Relaxed surfaces of SrO4Ba2Cs2 (R-3m)

Miller indices refer to the conventional cell with roughly a = 3.9 Å, c = 48.5 Å. A slab's termination, or an adsorbate's site, needn't be the most stable one. Unless it was free, the lattice is the bulk crystal's, which may come from another functional.

A (0001) slab (2 Ba, 2 Cs, 4 O and 1 Sr atoms), relaxed in r2SCAN+rVV10:
9
Lattice="3.8604 0 0 -1.9302 3.3432 0 0 0 28.8917" pbc="T T F"
Cs 0 0 8.184
O 0 2.229 9.832
Ba 1.93 1.114 11.419
O 0 0 13.027
Sr 0 2.229 14.446
O 1.93 1.114 15.865
Ba 0 0 17.473
O 0 2.229 19.06
Cs 1.93 1.114 20.708

A (0001) slab (4 Ba, 4 Cs, 8 O and 2 Sr atoms), relaxed in r2SCAN+rVV10 with the first 10 atoms held:
18
Lattice="3.8604 0 0 -1.9302 3.3432 0 0 0 45.0513" pbc="T T F"
Sr 0 2.229 14.446
O 1.93 1.114 15.867
Ba 0 0 17.473
O 0 2.229 19.058
Cs 1.93 1.114 20.702
Cs 0 2.229 24.35
O 1.93 1.114 25.993
Ba 0 0 27.579
O 0 2.229 29.185
Sr 1.93 1.114 30.605
Cs 0 0 8.184
O 0 2.229 9.832
Ba 1.93 1.114 11.419
O 0 0 13.027
O 0 0 32.024
Ba 0 2.229 33.633
O 1.93 1.114 35.219
Cs 0 0 36.867
